Relaxed surfaces of Pd3Pb3Bi4 (Cmcm)

Miller indices refer to the conventional cell with roughly a = 4.7 Å, b = 32.7 Å, c = 6.7 Å. A slab's termination, or an adsorbate's site, needn't be the most stable one. Unless it was free, the lattice is the bulk crystal's, which may come from another functional.

A (061) slab (16 Bi, 12 Pb and 12 Pd atoms), relaxed in r2SCAN with the first 18 atoms held:
40
Lattice="4.7473 0 0 -2.3737 26.1951 0 0 0 22.0711" pbc="T T F"
Pd 0 0.977 9.261
Pb 0 11.81 9.394
Pd 2.374 5.073 9.593
Bi 2.374 15.988 9.594
Bi 0 20.155 9.839
Bi 2.374 24.311 10.097
Bi 2.374 2.282 10.341
Pb 2.374 8.838 10.331
Pb 0 6.49 10.566
Pb 0 14.403 11.505
Pb 2.374 12.055 11.741
Bi 2.374 18.611 11.73
Bi 0 22.777 11.974
Bi 0 0.738 12.232
Bi 2.374 4.905 12.477
Pd 2.374 15.82 12.478
Pb 0 9.083 12.677
Pd 0 19.916 12.81
Pb 0 9.148 7.468
Bi 2.374 13.338 7.508
Pb 2.374 6.976 7.58
Bi 0 17.511 7.818
Bi 2.374 21.663 8.045
Pd 2.374 10.557 8.158
Bi 0 25.832 8.311
Pb 0 3.746 8.469
Pd 0 14.635 8.564
Pd 2.374 18.811 8.846
Pd 0 22.993 9.077
Pd 2.374 24.095 12.994
Pd 2.374 2.082 13.225
Pd 0 6.258 13.507
Pb 0 17.147 13.602
Bi 2.374 21.256 13.76
Pd 2.374 10.336 13.913
Bi 0 25.425 14.026
Bi 0 3.382 14.254
Pb 2.374 13.917 14.491
Bi 2.374 7.555 14.563
Pb 0 11.745 14.603

A (061) slab (16 Bi, 12 Pb and 12 Pd atoms), relaxed in r2SCAN with the first 20 atoms held:
40
Lattice="4.7473 0 0 -2.3737 26.1951 0 0 0 22.0711" pbc="T T F"
Pb 0 9.148 6.218
Pb 2.374 6.976 6.33
Bi 2.374 13.338 6.258
Bi 0 17.511 6.568
Bi 2.374 21.663 6.795
Pd 2.374 10.557 6.908
Bi 0 25.832 7.061
Pb 0 3.746 7.219
Pd 0 14.635 7.314
Pd 2.374 18.811 7.596
Pd 0 22.993 7.827
Pd 0 0.977 8.011
Pb 0 11.81 8.144
Pd 2.374 5.073 8.343
Bi 2.374 15.988 8.344
Bi 0 20.155 8.589
Bi 2.374 24.311 8.847
Bi 2.374 2.282 9.091
Pb 2.374 8.838 9.081
Pb 0 6.49 9.316
Pb -0.001 14.41 10.695
Bi 2.372 18.672 10.722
Pb 2.373 12.115 10.817
Bi -0.001 22.847 10.972
Bi -0.001 0.765 11.197
Pd 2.373 15.869 11.341
Bi 2.373 4.956 11.418
Pd -0.002 20.037 11.606
Pb -0.001 9.04 11.689
Pd 2.372 24.158 11.891
Pd 2.372 2.142 12.073
Pd -0.001 6.256 12.415
Pb -0.001 17.253 12.604
Bi 2.372 21.318 12.705
Pd 2.373 10.283 12.882
Bi -0.001 25.49 12.981
Bi -0.001 3.402 13.171
Bi 2.373 7.509 13.549
Pb -0.001 11.807 13.53
Pb 2.373 14.089 13.479

A (061) slab with H added as an adsorbate (32 Bi, 1 H, 24 Pb and 24 Pd atoms), relaxed in r2SCAN with the first 40 atoms held:
81
Lattice="9.4947 0 0 -2.3737 26.1951 0 0 0 22.0711" pbc="T T F"
Pb 0 9.148 6.218
Pb 4.747 9.148 6.218
Pb 2.374 6.976 6.33
Pb 7.121 6.976 6.33
Bi 2.374 13.338 6.258
Bi 7.121 13.338 6.258
Bi 0 17.511 6.568
Bi 4.747 17.511 6.568
Bi 2.374 21.663 6.795
Bi 7.121 21.663 6.795
Pd 2.374 10.557 6.908
Pd 7.121 10.557 6.908
Bi 0 25.832 7.061
Bi 4.747 25.832 7.061
Pb 0 3.746 7.219
Pb 4.747 3.746 7.219
Pd 0 14.635 7.314
Pd 4.747 14.635 7.314
Pd 2.374 18.811 7.596
Pd 7.121 18.811 7.596
Pd 0 22.993 7.827
Pd 4.747 22.993 7.827
Pd 0 0.977 8.011
Pd 4.747 0.977 8.011
Pb 0 11.81 8.144
Pb 4.747 11.81 8.144
Pd 2.374 5.073 8.343
Pd 7.121 5.073 8.343
Bi 2.374 15.988 8.344
Bi 7.121 15.988 8.344
Bi 0 20.155 8.589
Bi 4.747 20.155 8.589
Bi 2.374 24.311 8.847
Bi 7.121 24.311 8.847
Bi 2.374 2.282 9.091
Bi 7.121 2.282 9.091
Pb 2.374 8.838 9.081
Pb 7.121 8.838 9.081
Pb 0 6.49 9.316
Pb 4.747 6.49 9.316
Pb 0.016 14.417 10.674
Pb 4.69 14.394 10.66
Bi 2.355 18.729 10.704
Bi 7.101 18.704 10.701
Pb 2.346 12.007 10.838
Pb 7.124 12.175 10.794
Bi -0.004 22.856 10.972
Bi 4.745 22.859 10.979
Bi -0.014 0.741 11.188
Bi 4.764 0.74 11.186
Pd 7.103 15.901 11.281
Pd 2.357 15.959 11.339
Bi 2.387 4.894 11.384
Bi 7.162 4.938 11.422
Pb 0.005 8.987 11.649
Pd -0.032 20.047 11.612
Pd 4.723 20.052 11.608
Pb 4.723 8.975 11.672
Pd 2.366 24.144 11.905
Pd 7.113 24.147 11.903
Pd 2.377 2.093 12.032
Pd 7.123 2.134 12.071
Pd 0.049 6.239 12.445
Pd 4.771 6.198 12.41
Pb -0.017 17.248 12.593
Pb 4.734 17.231 12.586
Bi 2.347 21.304 12.721
Bi 7.1 21.3 12.717
Pd 7.123 10.214 12.758
Pd 2.342 10.2 12.988
Bi -0.006 25.487 12.981
Bi 4.74 25.482 13
Bi 0.035 3.373 13.16
Bi 4.721 3.377 13.151
Pb -0.055 11.882 13.423
Pb 4.749 11.86 13.394
Pb 2.353 14.127 13.43
Pb 7.06 14.183 13.44
Bi 7.13 7.482 13.533
Bi 2.387 7.454 13.666
H 2.008 9.486 14.434

A (061) slab with CO added as an adsorbate (32 Bi, 1 C, 1 O, 24 Pb and 24 Pd atoms), relaxed in r2SCAN with the first 40 atoms held:
82
Lattice="9.4947 0 0 -2.3737 26.1951 0 0 0 22.0711" pbc="T T F"
Pb 0 9.148 6.218
Pb 4.747 9.148 6.218
Pb 2.374 6.976 6.33
Pb 7.121 6.976 6.33
Bi 2.374 13.338 6.258
Bi 7.121 13.338 6.258
Bi 0 17.511 6.568
Bi 4.747 17.511 6.568
Bi 2.374 21.663 6.795
Bi 7.121 21.663 6.795
Pd 2.374 10.557 6.908
Pd 7.121 10.557 6.908
Bi 0 25.832 7.061
Bi 4.747 25.832 7.061
Pb 0 3.746 7.219
Pb 4.747 3.746 7.219
Pd 0 14.635 7.314
Pd 4.747 14.635 7.314
Pd 2.374 18.811 7.596
Pd 7.121 18.811 7.596
Pd 0 22.993 7.827
Pd 4.747 22.993 7.827
Pd 0 0.977 8.011
Pd 4.747 0.977 8.011
Pb 0 11.81 8.144
Pb 4.747 11.81 8.144
Pd 2.374 5.073 8.343
Pd 7.121 5.073 8.343
Bi 2.374 15.988 8.344
Bi 7.121 15.988 8.344
Bi 0 20.155 8.589
Bi 4.747 20.155 8.589
Bi 2.374 24.311 8.847
Bi 7.121 24.311 8.847
Bi 2.374 2.282 9.091
Bi 7.121 2.282 9.091
Pb 2.374 8.838 9.081
Pb 7.121 8.838 9.081
Pb 0 6.49 9.316
Pb 4.747 6.49 9.316
Pb 0.071 14.418 10.645
Pb 4.686 14.422 10.645
Bi 2.363 18.702 10.711
Bi 7.109 18.692 10.702
Pb 7.119 12.272 10.798
Pb 2.37 11.909 10.952
Bi -0.004 22.851 10.972
Bi 4.745 22.85 10.974
Bi -0.009 0.749 11.191
Bi 4.749 0.747 11.192
Pd 7.139 15.893 11.22
Bi 2.374 4.879 11.39
Bi 7.125 4.934 11.385
Pd 2.381 15.925 11.373
Pd -0.022 20.039 11.614
Pd 4.731 20.038 11.611
Pb 0.101 9.059 11.677
Pb 4.669 9.058 11.677
Pd 2.367 24.147 11.905
Pd 7.113 24.154 11.905
Pd 2.372 2.092 12.078
Pd 7.118 2.13 12.078
Pd 0.005 6.227 12.37
Pd 4.744 6.221 12.368
Pb 4.749 17.248 12.625
Pb 0.005 17.252 12.619
Pd 7.133 10.196 12.678
Bi 2.354 21.296 12.719
Bi 7.105 21.304 12.714
Bi -0.004 25.476 12.996
Bi 4.742 25.485 12.993
Bi 0.008 3.374 13.166
Bi 4.741 3.376 13.165
Pd 2.382 10.467 13.395
Pb -0.187 11.982 13.425
Pb 4.938 11.964 13.44
Bi 2.382 7.416 13.504
Bi 7.121 7.489 13.462
Pb 2.371 14.076 13.478
Pb 7.077 14.385 13.481
C 2.378 10.27 15.32
O 2.385 10.26 16.463

A (061) slab (32 Bi, 24 Pb and 24 Pd atoms), relaxed in r2SCAN with the first 40 atoms held:
80
Lattice="9.4947 0 0 -2.3737 26.1951 0 0 0 22.0711" pbc="T T F"
Pb 0 9.148 6.218
Pb 4.747 9.148 6.218
Pb 2.374 6.976 6.33
Pb 7.121 6.976 6.33
Bi 2.374 13.338 6.258
Bi 7.121 13.338 6.258
Bi 0 17.511 6.568
Bi 4.747 17.511 6.568
Bi 2.374 21.663 6.795
Bi 7.121 21.663 6.795
Pd 2.374 10.557 6.908
Pd 7.121 10.557 6.908
Bi 0 25.832 7.061
Bi 4.747 25.832 7.061
Pb 0 3.746 7.219
Pb 4.747 3.746 7.219
Pd 0 14.635 7.314
Pd 4.747 14.635 7.314
Pd 2.374 18.811 7.596
Pd 7.121 18.811 7.596
Pd 0 22.993 7.827
Pd 4.747 22.993 7.827
Pd 0 0.977 8.011
Pd 4.747 0.977 8.011
Pb 0 11.81 8.144
Pb 4.747 11.81 8.144
Pd 2.374 5.073 8.343
Pd 7.121 5.073 8.343
Bi 2.374 15.988 8.344
Bi 7.121 15.988 8.344
Bi 0 20.155 8.589
Bi 4.747 20.155 8.589
Bi 2.374 24.311 8.847
Bi 7.121 24.311 8.847
Bi 2.374 2.282 9.091
Bi 7.121 2.282 9.091
Pb 2.374 8.838 9.081
Pb 7.121 8.838 9.081
Pb 0 6.49 9.316
Pb 4.747 6.49 9.316
Pb -0.002 14.434 10.665
Pb 4.747 14.432 10.677
Bi 2.36 18.678 10.707
Bi 7.107 18.676 10.709
Pb 2.369 12.149 10.799
Pb 7.125 12.146 10.798
Bi -0.005 22.851 10.972
Bi 4.742 22.852 10.972
Bi -0.006 0.755 11.19
Bi 4.742 0.755 11.191
Pd 2.374 15.875 11.324
Pd 7.121 15.873 11.332
Bi 2.372 4.942 11.406
Bi 7.12 4.943 11.407
Pb 0.007 9.048 11.648
Pb 4.755 9.052 11.648
Pd -0.021 20.028 11.597
Pd 4.727 20.029 11.597
Pd 2.364 24.149 11.897
Pd 7.111 24.149 11.897
Pd 2.369 2.126 12.063
Pd 7.117 2.125 12.064
Pd -0.002 6.258 12.388
Pd 4.744 6.258 12.385
Pb -0.003 17.233 12.619
Pb 4.743 17.237 12.618
Bi 2.356 21.291 12.704
Bi 7.103 21.29 12.705
Pd 2.383 10.297 12.847
Pd 7.122 10.301 12.851
Bi -0.007 25.483 12.986
Bi 4.74 25.483 12.987
Bi -0.002 3.391 13.156
Bi 4.745 3.391 13.156
Bi 2.376 7.529 13.51
Bi 7.121 7.531 13.511
Pb 0.002 11.833 13.504
Pb 4.743 11.87 13.477
Pb 2.324 14.133 13.483
Pb 7.143 14.119 13.485
